Relaxed structures: P-3m1 NiTe2(0001) on P42/mnm SnO2(110)

7 cells of NiTe2(0001) on 4 of SnO2(110), with [1-100] along [001]; the film is strained by −0.2% and −3.9% in the plane and +3.3% along its normal. The learned potential PET-MAD placed the film on the substrate, for up to three pairs of terminations. DFT then relaxed up to 6 Å on each side of the interface, with the rest of the substrate held and the rest of the film rigid, and the same atoms of each slab alone.

The interface (21 Ni, 96 O, 48 Sn and 42 Te atoms), relaxed in r2SCAN+rVV10:
207
Lattice="-6.4097 0 0 -3.2048 -13.4405 0 0 0 50.4" pbc="T T F"
O -6.411 -6.72 7.653
O -3.206 -6.72 7.653
O -3.206 0 7.653
O -0.001 0 7.653
O -8.012 -11.33 8.826
O -4.807 -11.33 8.826
O -8.013 -8.841 8.823
O -4.808 -8.841 8.823
Sn -4.808 -6.724 8.818
Sn -1.603 -6.724 8.818
O -4.807 -4.609 8.826
O -1.602 -4.609 8.826
O -4.808 -2.12 8.823
O -1.603 -2.12 8.823
Sn -4.808 -0.004 8.818
Sn -1.603 -0.004 8.818
Sn -6.411 -10.085 9.088
Sn -3.206 -10.085 9.088
Sn -6.411 -3.365 9.088
Sn -3.206 -3.365 9.088
O -6.408 -6.724 10.266
O -3.203 -6.724 10.266
O -6.408 -0.004 10.266
O -3.203 -0.004 10.266
O -6.41 -10.081 11.081
O -3.205 -10.081 11.081
O -6.41 -3.361 11.081
O -3.205 -3.361 11.081
Sn -6.41 -6.723 12.312
Sn -3.205 -6.723 12.312
Sn -3.205 -0.002 12.312
Sn 0 -0.002 12.312
O -8.012 -12.128 12.359
O -4.807 -12.128 12.359
Sn -8.012 -10.083 12.401
Sn -4.808 -10.083 12.401
O -8.012 -8.038 12.36
O -4.807 -8.038 12.36
O -4.807 -5.407 12.359
O -1.602 -5.407 12.359
Sn -4.808 -3.363 12.401
Sn -1.603 -3.363 12.401
O -4.807 -1.317 12.36
O -1.603 -1.317 12.36
O -6.41 -10.08 13.658
O -3.205 -10.08 13.658
O -6.41 -3.36 13.658
O -3.205 -3.36 13.658
O -6.41 -6.72 14.406
O -3.205 -6.72 14.406
O -3.205 0 14.406
O 0 0 14.406
O -8.012 -11.386 15.712
O -4.807 -11.386 15.712
Sn -6.41 -10.08 15.712
Sn -3.205 -10.08 15.712
O -8.012 -8.774 15.712
O -4.807 -8.774 15.712
Sn -4.807 -6.72 15.712
Sn -1.602 -6.72 15.712
O -4.807 -4.666 15.712
O -1.602 -4.666 15.712
Sn -6.41 -3.36 15.712
Sn -3.205 -3.36 15.712
O -4.807 -2.054 15.712
O -1.602 -2.054 15.712
Sn -4.807 0 15.712
Sn -1.602 0 15.712
O -6.41 -6.72 17.018
O -3.205 -6.72 17.018
O -3.205 0 17.018
O 0 0 17.018
O -6.41 -10.08 17.766
O -3.205 -10.08 17.766
O -6.41 -3.36 17.766
O -3.205 -3.36 17.766
O -8.012 -12.134 19.072
O -4.807 -12.134 19.072
Sn -8.012 -10.08 19.072
Sn -4.807 -10.08 19.072
O -8.012 -8.026 19.072
O -4.807 -8.026 19.072
Sn -6.41 -6.72 19.072
Sn -3.205 -6.72 19.072
O -4.807 -5.414 19.072
O -1.602 -5.414 19.072
Sn -4.807 -3.36 19.072
Sn -1.602 -3.36 19.072
O -4.807 -1.306 19.072
O -1.602 -1.306 19.072
Sn -3.205 0 19.072
Sn 0 0 19.072
O -6.41 -10.08 20.378
O -3.205 -10.08 20.378
O -6.41 -3.36 20.378
O -3.205 -3.36 20.378
O -6.41 -6.72 21.126
O -3.205 -6.72 21.126
O -3.205 0 21.126
O 0 0 21.126
O -8.015 -11.389 22.435
O -4.798 -11.389 22.438
Sn -6.407 -10.085 22.418
Sn -3.201 -10.076 22.429
O -8.008 -8.769 22.431
O -4.806 -8.77 22.433
Sn -4.799 -6.722 22.416
Sn -1.609 -6.721 22.416
O -4.801 -4.672 22.432
O -1.603 -4.673 22.429
Sn -6.407 -3.36 22.412
Sn -3.201 -3.363 22.432
O -4.798 -2.052 22.44
O -1.606 -2.052 22.436
Sn -4.805 0.001 22.428
Sn -1.603 -0.001 22.428
O -6.408 -6.714 23.721
O -6.408 -0.025 23.749
O -6.408 -13.409 23.761
O -3.202 -6.733 23.77
O -6.402 -3.37 24.444
O -6.4 -10.092 24.458
O -3.191 -10.044 24.484
O -3.191 -3.391 24.494
Sn -6.405 -6.699 25.724
Sn -6.407 -13.385 25.814
Sn -7.981 -10.087 25.803
Sn -4.799 -10.082 25.79
Sn -3.202 -6.744 25.829
Sn -4.811 -3.363 25.779
Sn -1.563 -3.361 25.802
O -1.644 -1.302 25.83
Sn -6.407 -0.067 25.786
O -4.747 -12.153 25.888
O -8.066 -12.149 25.854
O -7.968 -8.009 25.897
O -4.843 -8.01 25.879
O -4.807 -5.434 25.883
O -1.596 -5.432 25.874
O -4.761 -1.297 25.862
O -6.376 -3.315 27.048
O -6.378 -10.179 27.058
O -3.183 -9.98 27.076
O -3.191 -3.405 27.085
Te -6.672 -12.797 28.912
Te -0.301 -1.063 28.938
Te -3.433 -6.93 28.962
Te -3.507 -10.796 29.126
Te -6.716 -8.784 29.113
Te -6.717 -5.154 29.072
Te -3.504 -3.132 29.18
Ni -7.749 -10.75 30.349
Ni -4.573 -1.131 30.345
Ni -4.593 -12.769 30.409
Ni -4.533 -8.866 30.374
Ni -4.542 -5.076 30.386
Ni -1.336 -3.133 30.352
Ni -7.788 -6.93 30.511
Te -8.831 -12.656 31.683
Te -5.595 -10.833 31.677
Te -5.604 -6.971 31.723
Te -5.59 -3.073 31.662
Te -2.423 -1.24 31.742
Te -2.401 -8.85 31.773
Te -2.409 -5.005 31.801
Te -6.583 -12.73 34.501
Te -3.378 -10.81 34.501
Te -6.583 -8.89 34.501
Te -3.378 -6.97 34.501
Te -6.583 -5.05 34.501
Te -3.378 -3.13 34.501
Te -6.583 -1.21 34.501
Ni -4.427 -12.729 35.85
Ni -7.632 -10.809 35.85
Ni -4.427 -8.889 35.85
Ni -7.632 -6.968 35.85
Ni -4.427 -5.048 35.85
Ni -1.222 -3.128 35.85
Ni -4.427 -1.208 35.85
Te -8.68 -12.729 37.196
Te -5.475 -10.809 37.196
Te -2.27 -8.889 37.196
Te -5.475 -6.969 37.196
Te -2.27 -5.048 37.196
Te -5.475 -3.128 37.196
Te -2.27 -1.208 37.196
Te -6.479 -12.734 39.988
Te -3.274 -10.814 39.988
Te -6.479 -8.894 39.988
Te -3.274 -6.974 39.988
Te -6.479 -5.054 39.988
Te -3.274 -3.134 39.988
Te -6.479 -1.214 39.988
Ni -4.312 -12.734 41.318
Ni -7.517 -10.814 41.318
Ni -4.312 -8.894 41.318
Ni -7.517 -6.974 41.318
Ni -4.312 -5.054 41.318
Ni -1.107 -3.134 41.318
Ni -4.312 -1.214 41.318
Te -8.56 -12.733 42.695
Te -5.355 -10.812 42.695
Te -2.15 -8.893 42.695
Te -5.355 -6.972 42.695
Te -2.15 -5.052 42.695
Te -5.355 -3.132 42.695
Te -2.15 -1.212 42.695

The strained slab of P-3m1 NiTe2(0001) alone (21 Ni and 42 Te atoms), relaxed in r2SCAN+rVV10:
63
Lattice="-6.4097 0 0 -3.2048 -13.4405 0 0 0 26.88" pbc="T T F"
Te -6.708 -12.725 6.641
Te -3.503 -10.805 6.641
Te -6.708 -8.885 6.641
Te -3.503 -6.965 6.641
Te -6.708 -5.045 6.641
Te -3.503 -3.125 6.641
Te -0.298 -1.205 6.641
Ni -4.536 -12.722 8.003
Ni -7.741 -10.802 8.003
Ni -4.536 -8.882 8.003
Ni -7.741 -6.961 8.003
Ni -4.536 -5.041 8.003
Ni -1.331 -3.121 8.003
Ni -4.536 -1.201 8.003
Te -8.773 -12.717 9.329
Te -5.568 -10.797 9.329
Te -2.363 -8.877 9.329
Te -5.568 -6.957 9.329
Te -2.363 -5.037 9.329
Te -5.568 -3.117 9.329
Te -2.363 -1.197 9.329
Te -6.577 -12.719 12.094
Te -3.372 -10.799 12.094
Te -6.577 -8.879 12.094
Te -3.372 -6.959 12.094
Te -6.577 -5.039 12.094
Te -3.372 -3.119 12.094
Te -6.577 -1.199 12.094
Ni -4.42 -12.717 13.442
Ni -7.625 -10.797 13.442
Ni -4.42 -8.877 13.442
Ni -7.625 -6.957 13.442
Ni -4.42 -5.037 13.442
Ni -1.216 -3.117 13.442
Ni -4.42 -1.197 13.442
Te -8.674 -12.718 14.789
Te -5.469 -10.797 14.789
Te -2.264 -8.877 14.789
Te -5.469 -6.957 14.789
Te -2.264 -5.037 14.789
Te -5.469 -3.117 14.789
Te -2.264 -1.197 14.789
Te -6.473 -12.723 17.581
Te -3.268 -10.803 17.581
Te -6.473 -8.883 17.581
Te -3.268 -6.963 17.581
Te -6.473 -5.043 17.581
Te -3.268 -3.122 17.581
Te -6.473 -1.202 17.581
Ni -4.306 -12.723 18.91
Ni -7.511 -10.803 18.91
Ni -4.306 -8.883 18.91
Ni -7.511 -6.963 18.91
Ni -4.306 -5.043 18.91
Ni -1.101 -3.123 18.91
Ni -4.306 -1.202 18.91
Te -8.553 -12.721 20.288
Te -5.348 -10.801 20.288
Te -2.144 -8.881 20.288
Te -5.348 -6.961 20.288
Te -2.144 -5.041 20.288
Te -5.348 -3.121 20.288
Te -2.144 -1.201 20.288
